Relaxed structures from a DFT study of these cases:
- Zr on Ru's site in RuAl (Pm-3m)
- Zr on Al's site in RuAl (Pm-3m)

They can include metastable forms and reference structures, such as a clean host or a free molecule. Learned potentials proposed many of the starting structures, and made any amorphous part.

A periodic cell (Al108Ru107Zr), relaxed in r2SCAN:
216
Lattice="8.9509 8.9509 8.9509 -8.9509 8.9509 -8.9509 -8.9509 -8.9509 8.9509" pbc="T T T"
Al -7.336 7.336 -7.336
Ru -8.951 5.951 -5.951
Ru -5.951 8.951 -5.951
Ru -5.927 5.927 -5.927
Al -10.437 4.465 -4.465
Al -7.465 4.465 -4.465
Al -4.475 4.475 -4.475
Al -7.463 7.463 -4.482
Al -4.465 7.465 -4.465
Al -4.465 10.437 -4.465
Ru -11.932 2.98 -2.98
Ru -8.951 2.977 -2.977
Ru -5.969 2.98 -2.98
Ru -3.024 3.024 -3.024
Ru -8.951 5.969 -2.979
Ru -5.971 5.971 -2.982
Ru -2.98 5.969 -2.98
Ru -5.969 8.951 -2.979
Ru -2.977 8.951 -2.977
Ru -2.98 11.932 -2.98
Al -1.615 1.615 -1.615
Al -13.433 1.488 -1.488
Al -10.444 1.488 -1.488
Al -7.458 1.488 -1.488
Al -4.469 1.488 -1.488
Al -10.443 4.475 -1.492
Al -7.459 4.475 -1.492
Al -4.486 4.486 -1.486
Al -1.488 4.469 -1.488
Al -7.463 7.463 -1.493
Al -4.475 7.459 -1.492
Al -1.488 7.458 -1.488
Al -4.475 10.443 -1.492
Al -1.488 10.444 -1.488
Al -1.488 13.433 -1.488
Ru -15.04 0 0
Ru -11.935 0 0
Ru -8.951 0 0
Ru -5.967 0 0
Ru -2.862 0 0
Zr 0 0 0
Ru 0 2.862 0
Ru -11.93 2.981 0
Ru -8.951 2.985 0
Ru -5.972 2.981 0
Ru -3 3 0
Ru -8.951 5.966 0
Ru -5.974 5.974 0
Ru -2.981 5.972 0
Ru 0 5.967 0
Ru -5.966 8.951 0
Ru -2.985 8.951 0
Ru 0 8.951 0
Ru -2.981 11.93 0
Ru 0 11.935 0
Ru 0 15.04 0
Al -13.433 -1.488 1.488
Al -10.444 -1.488 1.488
Al -7.458 -1.488 1.488
Al -4.469 -1.488 1.488
Al -13.433 1.488 1.488
Al -10.444 1.488 1.488
Al -7.458 1.488 1.488
Al -4.469 1.488 1.488
Al -10.443 4.475 1.492
Al -7.459 4.475 1.492
Al -4.486 4.486 1.486
Al -1.488 4.469 1.488
Al 1.488 4.469 1.488
Al -7.463 7.463 1.493
Al -4.475 7.459 1.492
Al -1.488 7.458 1.488
Al 1.488 7.458 1.488
Al -4.475 10.443 1.492
Al -1.488 10.444 1.488
Al 1.488 10.444 1.488
Al -1.488 13.433 1.488
Al 1.488 13.433 1.488
Al -1.615 -1.615 1.615
Al -1.615 1.615 1.615
Al 1.615 1.615 1.615
Ru 0 0 2.862
Ru -11.932 -2.98 2.98
Ru -8.951 -2.977 2.977
Ru -5.969 -2.98 2.98
Ru -3.024 -3.024 3.024
Ru -11.93 0 2.981
Ru -8.951 0 2.985
Ru -5.972 0 2.981
Ru -3 0 3
Ru -11.932 2.98 2.98
Ru -8.951 2.977 2.977
Ru -5.969 2.98 2.98
Ru -3.024 3.024 3.024
Ru 0 3 3
Ru 3.024 3.024 3.024
Ru -8.951 5.969 2.979
Ru -5.971 5.971 2.982
Ru -2.98 5.969 2.98
Ru 0 5.972 2.981
Ru 2.98 5.969 2.98
Ru -5.969 8.951 2.979
Ru -2.977 8.951 2.977
Ru 0 8.951 2.985
Ru 2.977 8.951 2.977
Ru -2.98 11.932 2.98
Ru 0 11.93 2.981
Ru 2.98 11.932 2.98
Al -10.437 -4.465 4.465
Al -7.465 -4.465 4.465
Al -4.475 -4.475 4.475
Al -10.443 -1.492 4.475
Al -7.459 -1.492 4.475
Al -4.486 -1.486 4.486
Al -1.488 -1.488 4.469
Al -10.443 1.492 4.475
Al -7.459 1.492 4.475
Al -4.486 1.486 4.486
Al -1.488 1.488 4.469
Al 1.488 1.488 4.469
Al -10.437 4.465 4.465
Al -7.465 4.465 4.465
Al -4.475 4.475 4.475
Al -1.486 4.486 4.486
Al 1.486 4.486 4.486
Al 4.475 4.475 4.475
Al -7.463 7.463 4.482
Al -4.465 7.465 4.465
Al -1.492 7.459 4.475
Al 1.492 7.459 4.475
Al 4.465 7.465 4.465
Al -4.465 10.437 4.465
Al -1.492 10.443 4.475
Al 1.492 10.443 4.475
Al 4.465 10.437 4.465
Ru -5.927 -5.927 5.927
Ru -5.927 5.927 5.927
Ru 5.927 5.927 5.927
Ru -8.951 -5.951 5.951
Ru -8.951 -2.979 5.969
Ru -5.971 -2.982 5.971
Ru -2.98 -2.98 5.969
Ru -8.951 0 5.966
Ru -5.974 0 5.974
Ru -2.981 0 5.972
Ru 0 0 5.967
Ru -8.951 2.979 5.969
Ru -5.971 2.982 5.971
Ru -2.98 2.98 5.969
Ru 0 2.981 5.972
Ru 2.98 2.98 5.969
Ru -8.951 5.951 5.951
Ru -2.982 5.971 5.971
Ru 0 5.974 5.974
Ru 2.982 5.971 5.971
Ru -5.951 8.951 5.951
Ru -2.979 8.951 5.969
Ru 0 8.951 5.966
Ru 2.979 8.951 5.969
Ru 5.951 8.951 5.951
Al -7.336 -7.336 7.336
Al -7.336 7.336 7.336
Al 7.336 7.336 7.336
Al -7.463 -4.482 7.463
Al -4.465 -4.465 7.465
Al -7.463 -1.493 7.463
Al -4.475 -1.492 7.459
Al -1.488 -1.488 7.458
Al -7.463 1.493 7.463
Al -4.475 1.492 7.459
Al -1.488 1.488 7.458
Al 1.488 1.488 7.458
Al -7.463 4.482 7.463
Al -4.465 4.465 7.465
Al -1.492 4.475 7.459
Al 1.492 4.475 7.459
Al 4.465 4.465 7.465
Al -4.482 7.463 7.463
Al -1.493 7.463 7.463
Al 1.493 7.463 7.463
Al 4.482 7.463 7.463
Ru -5.951 -5.951 8.951
Ru -5.969 -2.979 8.951
Ru -2.977 -2.977 8.951
Ru -5.966 0 8.951
Ru -2.985 0 8.951
Ru 0 0 8.951
Ru -5.969 2.979 8.951
Ru -2.977 2.977 8.951
Ru 0 2.985 8.951
Ru 2.977 2.977 8.951
Ru -5.951 5.951 8.951
Ru -2.979 5.969 8.951
Ru 0 5.966 8.951
Ru 2.979 5.969 8.951
Ru 5.951 5.951 8.951
Al -4.465 -4.465 10.437
Al -4.475 -1.492 10.443
Al -1.488 -1.488 10.444
Al -4.475 1.492 10.443
Al -1.488 1.488 10.444
Al 1.488 1.488 10.444
Al -4.465 4.465 10.437
Al -1.492 4.475 10.443
Al 1.492 4.475 10.443
Al 4.465 4.465 10.437
Ru -2.98 -2.98 11.932
Ru -2.981 0 11.93
Ru 0 0 11.935
Ru -2.98 2.98 11.932
Ru 0 2.981 11.93
Ru 2.98 2.98 11.932
Al -1.488 -1.488 13.433
Al -1.488 1.488 13.433
Al 1.488 1.488 13.433
Ru 0 0 15.04

A periodic cell (Al107Ru108Zr), relaxed in r2SCAN:
216
Lattice="8.9509 8.9509 8.9509 -8.9509 8.9509 -8.9509 -8.9509 -8.9509 8.9509" pbc="T T T"
Ru -8.953 5.964 -5.965
Ru -5.965 5.964 -5.965
Ru -5.921 8.904 -5.921
Al -7.459 4.475 -4.475
Al -7.459 7.44 -4.457
Al -4.454 7.438 -4.454
Al -4.457 10.443 -4.457
Ru -8.95 2.983 -2.984
Ru -5.968 2.983 -2.984
Ru -8.952 5.961 -2.978
Ru -5.966 5.961 -2.978
Ru -2.984 5.967 -2.984
Ru -5.965 8.949 -2.98
Ru -2.978 8.95 -2.978
Ru -2.978 11.935 -2.978
Al -10.442 1.492 -1.492
Al -7.459 1.492 -1.492
Al -4.476 1.492 -1.492
Al -10.442 4.474 -1.49
Al -7.459 4.473 -1.489
Al -4.476 4.474 -1.49
Al -1.513 4.497 -1.513
Al -7.459 7.459 -1.491
Al -4.477 7.461 -1.491
Al -1.49 7.46 -1.49
Al -4.475 10.443 -1.491
Al -1.489 10.443 -1.489
Al -1.49 13.426 -1.49
Ru -8.95 0.001 0.001
Ru -5.968 0.001 0.001
Ru -11.931 2.986 -0.002
Ru -8.95 2.983 0.001
Ru -5.968 2.983 0.001
Ru -2.987 2.986 -0.002
Ru -0.046 3.03 -0.046
Ru -8.95 5.967 0.001
Ru -5.968 5.967 0.001
Ru -2.99 5.973 -0.001
Ru -0.002 5.971 -0.002
Ru -5.968 8.952 0.001
Ru -2.984 8.952 0.001
Ru 0.001 8.952 0.001
Ru -2.984 11.934 0.001
Ru 0.001 11.934 0.001
Ru -0.002 14.914 -0.002
Al -10.442 -1.492 1.492
Al -7.459 -1.492 1.492
Al -4.476 -1.492 1.492
Al -13.408 1.492 1.492
Al -10.442 1.492 1.492
Al -7.459 1.492 1.492
Al -4.476 1.492 1.492
Al -1.51 1.492 1.492
Zr 1.492 1.492 1.492
Al -10.442 4.476 1.492
Al -7.459 4.476 1.492
Al -4.476 4.476 1.492
Al -1.51 4.494 1.492
Al 1.492 4.494 1.492
Al -7.459 7.459 1.492
Al -4.478 7.462 1.492
Al -1.492 7.46 1.492
Al 1.492 7.46 1.492
Al -4.475 10.443 1.492
Al -1.492 10.443 1.492
Al 1.492 10.443 1.492
Al -1.492 13.426 1.492
Al 1.492 13.426 1.492
Al 1.492 16.392 1.492
Ru -8.95 -2.984 2.983
Ru -5.968 -2.984 2.983
Ru -11.931 -0.002 2.986
Ru -8.95 0.001 2.983
Ru -5.968 0.001 2.983
Ru -2.987 -0.002 2.986
Ru -0.046 -0.046 3.03
Ru -11.931 2.986 2.986
Ru -8.95 2.983 2.983
Ru -5.968 2.983 2.983
Ru -2.987 2.986 2.986
Ru -0.046 3.03 3.03
Ru 3.03 3.03 3.03
Ru -8.95 5.967 2.983
Ru -5.968 5.967 2.983
Ru -2.99 5.973 2.984
Ru -0.002 5.971 2.986
Ru 2.986 5.971 2.986
Ru -5.968 8.952 2.983
Ru -2.984 8.952 2.983
Ru 0.001 8.952 2.983
Ru 2.983 8.952 2.983
Ru -2.984 11.934 2.983
Ru 0.001 11.934 2.983
Ru 2.983 11.934 2.983
Al -7.459 -4.475 4.475
Al -10.442 -1.49 4.474
Al -7.459 -1.489 4.473
Al -4.476 -1.49 4.474
Al -1.513 -1.513 4.497
Al -10.442 1.492 4.476
Al -7.459 1.492 4.476
Al -4.476 1.492 4.476
Al -1.51 1.492 4.494
Al 1.492 1.492 4.494
Al -10.442 4.474 4.474
Al -7.459 4.473 4.473
Al -4.476 4.474 4.474
Al -1.513 4.497 4.497
Al 1.492 4.494 4.494
Al 4.497 4.497 4.497
Al -7.459 7.459 4.475
Al -4.477 7.461 4.475
Al -1.49 7.46 4.474
Al 1.492 7.46 4.476
Al 4.474 7.46 4.474
Al -4.475 10.443 4.475
Al -1.489 10.443 4.473
Al 1.492 10.443 4.476
Al 4.473 10.443 4.473
Al -1.49 13.426 4.474
Al 4.474 13.426 4.474
Ru -8.953 -5.965 5.964
Ru -5.965 -5.965 5.964
Ru -8.952 -2.978 5.961
Ru -5.966 -2.978 5.961
Ru -2.984 -2.984 5.967
Ru -8.95 0.001 5.967
Ru -5.968 0.001 5.967
Ru -2.99 -0.001 5.973
Ru -0.002 -0.002 5.971
Ru -8.95 2.983 5.967
Ru -5.968 2.983 5.967
Ru -2.99 2.984 5.973
Ru -0.002 2.986 5.971
Ru 2.986 2.986 5.971
Ru -8.952 5.961 5.961
Ru -5.966 5.961 5.961
Ru -2.984 5.967 5.967
Ru -0.001 5.973 5.973
Ru 2.984 5.973 5.973
Ru 5.967 5.967 5.967
Ru -5.965 8.949 5.964
Ru -2.978 8.95 5.961
Ru 0.001 8.952 5.967
Ru 2.983 8.952 5.967
Ru 5.961 8.95 5.961
Ru -2.978 11.935 5.961
Ru 5.961 11.935 5.961
Al -7.459 -4.457 7.44
Al -4.454 -4.454 7.438
Al -7.459 7.44 7.44
Al -4.454 7.438 7.438
Al 7.438 7.438 7.438
Al -4.457 10.443 7.44
Al 7.44 10.443 7.44
Al -7.459 -1.491 7.459
Al -4.477 -1.491 7.461
Al -1.49 -1.49 7.46
Al -7.459 1.492 7.459
Al -4.478 1.492 7.462
Al -1.492 1.492 7.46
Al 1.492 1.492 7.46
Al -7.459 4.475 7.459
Al -4.477 4.475 7.461
Al -1.49 4.474 7.46
Al 1.492 4.476 7.46
Al 4.474 4.474 7.46
Al -1.491 7.461 7.461
Al 1.492 7.462 7.462
Al 4.475 7.461 7.461
Ru -5.921 -5.921 8.904
Ru -5.965 -2.98 8.949
Ru -5.965 5.964 8.949
Ru -5.921 8.904 8.904
Ru -2.98 8.949 8.949
Ru 5.964 8.949 8.949
Ru 8.904 8.904 8.904
Ru -2.978 -2.978 8.95
Ru -5.968 0.001 8.952
Ru -2.984 0.001 8.952
Ru 0.001 0.001 8.952
Ru -5.968 2.983 8.952
Ru -2.984 2.983 8.952
Ru 0.001 2.983 8.952
Ru 2.983 2.983 8.952
Ru -2.978 5.961 8.95
Ru 0.001 5.967 8.952
Ru 2.983 5.967 8.952
Ru 5.961 5.961 8.95
Al -4.457 -4.457 10.443
Al -4.475 -1.491 10.443
Al -1.489 -1.489 10.443
Al -4.475 1.492 10.443
Al -1.492 1.492 10.443
Al 1.492 1.492 10.443
Al -4.475 4.475 10.443
Al -1.489 4.473 10.443
Al 1.492 4.476 10.443
Al 4.473 4.473 10.443
Al -4.457 7.44 10.443
Al 7.44 7.44 10.443
Ru -2.978 -2.978 11.935
Ru -2.984 0.001 11.934
Ru 0.001 0.001 11.934
Ru -2.984 2.983 11.934
Ru 0.001 2.983 11.934
Ru 2.983 2.983 11.934
Ru -2.978 5.961 11.935
Ru 5.961 5.961 11.935
Al -1.49 -1.49 13.426
Al -1.492 1.492 13.426
Al 1.492 1.492 13.426
Al -1.49 4.474 13.426
Al 4.474 4.474 13.426
Ru -0.002 -0.002 14.914
Al 1.492 1.492 16.392
